Relaxed point defects in ZnSc5Sn4Pt5Pd4 (I-4)

Each is one defect in a periodic cell, named by the atoms that it adds and removes. Nearby atoms may have rearranged, and its site needn't be the most stable one. Unless it was free, the lattice is the bulk crystal's, which may come from another functional.

One Sc vacancy (Pd12Pt15Sc14Sn12Zn3), relaxed in r2SCAN:
56
Lattice="0 10.199 0 5.0995 -5.0995 9.7637 20.398 0 19.5273" pbc="T T T"
Pt 1.035 2.081 1.556
Pd 1.335 -0.669 2.114
Sn 3.14 1.032 3.245
Sc 1.957 3.99 3.301
Pt 4.126 3.155 4.803
Pd 3.167 6.08 4.813
Sn 4.132 -1.96 6.445
Sn 6.067 1.96 6.445
Sc 5.099 5.099 6.578
Pd 8.15 0.833 7.974
Pt 5.099 0 8.136
Pt 7.173 3.946 8.101
Pd 5.933 7.148 8.299
Sn 9.242 3.03 9.711
Zn 5.099 5.099 9.706
Sn 7.06 -0.967 9.827
Sc 8.091 5.97 9.768
Sc 6.237 2.076 9.927
Pt 10.199 5.099 11.32
Pd 9.219 -1.932 11.46
Pt 8.255 0.974 11.47
Pd 11.179 1.932 11.46
Zn 10.199 0 13.018
Sc 9.089 3.142 12.972
Sn 12.158 4.067 13.009
Sc 11.309 7.057 12.972
Sc 13.341 1.11 13.064
Pd 14.629 3.764 14.159
Pd 12.131 -0.98 14.577
Pt 11.173 1.944 14.567
Pt 15.298 0 14.716
Pt 13.217 6.135 14.717
Sc 12.275 3.962 16.109
Sc 14.428 -2.108 16.268
Sn 13.229 0.957 16.325
Sc 16.169 2.108 16.268
Zn 15.298 5.099 16.33
Pd 17.347 4.266 17.737
Pt 18.325 1.154 17.864
Pt 14.145 3.026 17.936
Pt 16.452 7.173 17.936
Sc 17.406 -0.871 19.532
Sn 16.255 2.069 19.475
Sc 15.298 5.099 19.459
Sn 18.438 6.067 19.591
Sc 19.261 3.024 19.691
Pt 19.363 -2.081 21.084
Pt 17.243 4.126 21.233
Pd 19.063 0.669 21.641
Sn 19.366 3.14 22.792
Sn 21.43 7.059 22.792
Pd 21.067 1.335 23.923
Pt 22.479 -1.035 24.48
Sc 23.422 1.137 25.873
Sn 22.467 4.143 26.089
Pd 24.664 3.051 27.826

One Pd vacancy (Pd11Pt15Sc15Sn12Zn3), relaxed in r2SCAN:
56
Lattice="0 10.199 0 5.0995 -5.0995 9.7637 20.398 0 19.5273" pbc="T T T"
Pt 1.011 2.005 1.58
Sc 1.942 4.034 3.215
Sn 3.052 1.027 3.262
Pt 4.065 3.141 4.798
Pd 3.159 6.052 4.754
Sn 4.092 -2.046 6.513
Sn 6.105 2.043 6.477
Sc 5.087 5.106 6.528
Pd 8.283 0.91 7.975
Pt 5.056 0.03 8.116
Pt 7.124 4.06 8.167
Pd 5.964 7.055 8.31
Sn 9.189 3.059 9.736
Sc 8.236 6.155 9.685
Sn 7.138 -1.008 9.753
Sc 6.165 1.959 9.822
Zn 5.118 5.091 9.759
Pd 7.045 4.192 11.25
Pt 10.178 5.122 11.387
Pd 9.3 -1.921 11.503
Pt 8.214 0.996 11.456
Pd 11.104 1.941 11.473
Zn 10.194 0.021 13.002
Sc 13.337 1.052 12.97
Sn 12.253 4.079 13.021
Sc 9.157 3.144 13.06
Sc 11.243 7.058 13.075
Pd 12.07 -0.899 14.539
Pt 11.203 1.987 14.561
Pt 15.305 0.015 14.654
Pt 13.309 6.086 14.706
Pd 14.435 3.157 14.796
Sc 12.149 4.047 16.208
Zn 15.347 5.176 16.213
Sc 14.331 -2.009 16.254
Sn 13.243 1.008 16.278
Sc 16.361 1.963 16.359
Pd 17.258 4.252 17.745
Pt 14.283 3.111 17.823
Pt 16.317 7.098 17.837
Pt 18.406 0.993 17.987
Sc 17.279 -1.032 19.48
Sn 16.327 2.061 19.523
Sc 15.3 5.093 19.51
Sc 19.339 3.167 19.608
Sn 18.352 6.138 19.564
Pd 18.488 0.904 21.042
Pt 19.429 -1.944 21.116
Pt 17.303 4.079 21.258
Sn 19.388 3.044 22.819
Sn 21.419 7.154 22.765
Sc 20.45 0.065 22.854
Pt 22.413 -1.038 24.484
Sc 23.472 1.099 25.914
Sn 22.438 4.077 26.046
Pd 24.622 3.132 27.808

One Pt vacancy (Pd12Pt14Sc15Sn12Zn3), relaxed in r2SCAN:
56
Lattice="0 10.199 0 5.0995 -5.0995 9.7637 20.398 0 19.5273" pbc="T T T"
Zn 0 0 0
Pt 1.068 1.967 1.524
Sc 1.868 4.087 3.223
Sn 3.042 1.002 3.269
Pt 4.068 3.111 4.807
Pd 3.123 6.001 4.757
Sn 4.098 -2.057 6.495
Sn 6.101 2.057 6.495
Sc 5.099 5.099 6.507
Pd 8.301 0.997 7.965
Pt 5.099 0 8.125
Pt 7.067 4.032 8.239
Pd 6.08 7 8.211
Sc 8.247 6.125 9.706
Sn 7.158 -1.003 9.753
Sc 10.199 0 9.764
Sc 6.125 1.952 9.821
Sn 9.196 3.041 9.774
Pd 7 4.119 11.316
Pt 10.199 5.099 11.402
Pt 8.237 1.009 11.451
Pd 9.202 -1.898 11.563
Pd 11.196 1.898 11.563
Zn 10.199 0 13.042
Sc 13.431 1.013 12.987
Sn 12.256 4.098 13.033
Sc 9.175 3.123 13.074
Sc 11.223 7.076 13.074
Pd 12.176 -0.902 14.521
Pt 11.231 1.988 14.571
Pt 13.31 6.131 14.72
Pd 14.397 3.123 14.771
Sc 12.175 4.076 16.217
Zn 15.298 5.099 16.249
Sc 14.286 -1.868 16.304
Sn 13.288 0.999 16.265
Sc 16.311 1.868 16.304
Pd 17.196 4.103 17.728
Pt 14.29 3.137 17.84
Pt 16.307 7.062 17.84
Pt 18.431 1.068 18.003
Sc 17.251 -1.025 19.47
Sn 16.302 2.058 19.538
Sn 18.34 6.103 19.517
Sc 19.373 3.147 19.585
Pt 19.33 -1.967 21.052
Pd 18.498 0.981 21.08
Pt 17.261 4.091 21.215
Sc 20.398 0 22.784
Sn 19.399 3.089 22.79
Sn 21.397 7.11 22.79
Pt 22.386 -1.032 24.484
Pd 21.3 1.977 24.534
Sc 23.521 1.024 25.98
Sn 22.409 4.1 26.029
Pd 24.516 3.199 27.738

One Zn vacancy (Pd12Pt15Sc15Sn12Zn2), relaxed in r2SCAN:
56
Lattice="0 10.199 0 5.0995 -5.0995 9.7637 20.398 0 19.5273" pbc="T T T"
Pt 1.088 2.118 1.601
Sn 3.09 1.063 3.265
Sc 1.994 4.108 3.263
Pt 4.112 3.136 4.891
Pd 3.207 6.019 4.913
Sn 4.029 -1.963 6.435
Sn 6.131 1.987 6.504
Sc 5.086 5.101 6.742
Pd 8.268 0.924 7.989
Pt 5.038 -0.026 8.183
Pt 7.2 3.978 8.181
Pd 5.947 7.266 8.254
Sn 9.293 3.06 9.746
Sc 8.137 6.157 9.662
Sn 7.134 -0.913 9.791
Sc 6.112 2.04 9.87
Pd 7.213 4.198 11.282
Pt 10.197 5.116 11.368
Pd 9.225 -1.905 11.52
Pt 8.219 1.065 11.496
Pd 11.139 1.884 11.509
Sn 12.189 4.075 13.018
Zn 10.167 0.017 13.062
Sc 13.284 0.997 13.057
Sc 9.155 3.137 13.081
Sc 11.264 7.05 13.068
Pt 11.184 1.986 14.646
Pt 13.326 6.099 14.65
Pd 12.029 -0.914 14.657
Pt 15.289 -0.015 14.669
Pd 14.361 3.283 14.675
Sc 12.141 4.077 16.203
Sc 14.305 -2.001 16.313
Sn 13.24 1.028 16.301
Sc 16.26 2.054 16.269
Zn 15.325 5.138 16.292
Pt 14.243 3.143 17.812
Pd 17.265 4.197 17.795
Pt 18.277 1.192 17.885
Pt 16.406 7.13 17.88
Sc 15.292 -5.095 19.52
Sc 17.463 -0.87 19.541
Pd 20.305 0.006 19.539
Sn 16.232 2.055 19.517
Sn 18.348 6.026 19.615
Sc 19.292 2.99 19.698
Pt 19.292 -2.12 21.197
Pt 17.231 4.044 21.278
Sc 20.299 0.06 22.51
Sn 19.359 3.084 22.797
Sn 21.404 7.138 22.783
Pt 22.292 -0.935 24.346
Pd 21.314 1.89 24.427
Sc 23.499 1.038 25.946
Sn 22.428 4.109 26.091
Pd 24.532 2.925 27.738

One Sn vacancy (Pd12Pt15Sc15Sn11Zn3), relaxed in r2SCAN:
56
Lattice="0 10.199 0 5.0995 -5.0995 9.7637 20.398 0 19.5273" pbc="T T T"
Sc 1.804 3.987 2.823
Sn 3.009 1.014 3.225
Pd 2.991 5.779 4.612
Pt 4.022 3.077 4.794
Sn 4.041 -2.065 6.43
Sn 6.097 2.066 6.492
Sc 5.036 5.085 6.499
Pd 8.244 0.885 8.004
Pt 5.067 -0.045 8.059
Pt 7.056 4.095 8.214
Pd 5.984 7.087 8.163
Zn 5.081 -5.07 9.729
Sn 9.178 3.076 9.74
Pt 7.106 -1.076 9.828
Sc 10.095 -0.043 9.757
Sc 8.048 6.396 9.771
Sc 6.217 1.717 9.852
Pd 7.057 4.194 11.208
Pt 10.165 5.116 11.379
Pd 9.255 -1.943 11.539
Pt 8.285 1.045 11.496
Pd 11.134 1.914 11.517
Sc 13.372 1.048 12.961
Sn 12.25 4.077 12.999
Zn 10.229 -0.012 13.056
Sc 9.153 3.113 13.083
Sc 11.211 7.059 13.095
Pd 12.184 -0.887 14.532
Pt 11.236 1.994 14.599
Pd 14.414 3.283 14.684
Pt 13.288 6.104 14.726
Sc 12.161 4.044 16.249
Sc 14.261 -1.987 16.345
Sn 13.276 0.996 16.29
Sc 16.353 1.974 16.294
Zn 15.351 5.152 16.278
Pt 14.338 3.103 17.736
Pd 17.278 4.152 17.861
Pt 16.321 7.083 17.872
Pt 18.426 1.125 18.033
Sc 17.292 -1.028 19.487
Sn 16.273 2.052 19.514
Sn 18.347 6.084 19.562
Sc 19.664 3.183 19.733
Pd 18.42 0.977 21.01
Pt 19.45 -1.958 21.074
Pt 17.241 4.076 21.204
Sc 20.423 0.108 22.687
Sn 19.338 3.048 22.792
Sn 21.419 7.177 22.779
Pt 20.458 5.069 24.434
Pt 22.363 -0.978 24.477
Pd 21.368 2.011 24.465
Sc 23.523 1.042 25.99
Sn 22.462 4.093 26.122
Pd 24.658 3.053 27.863
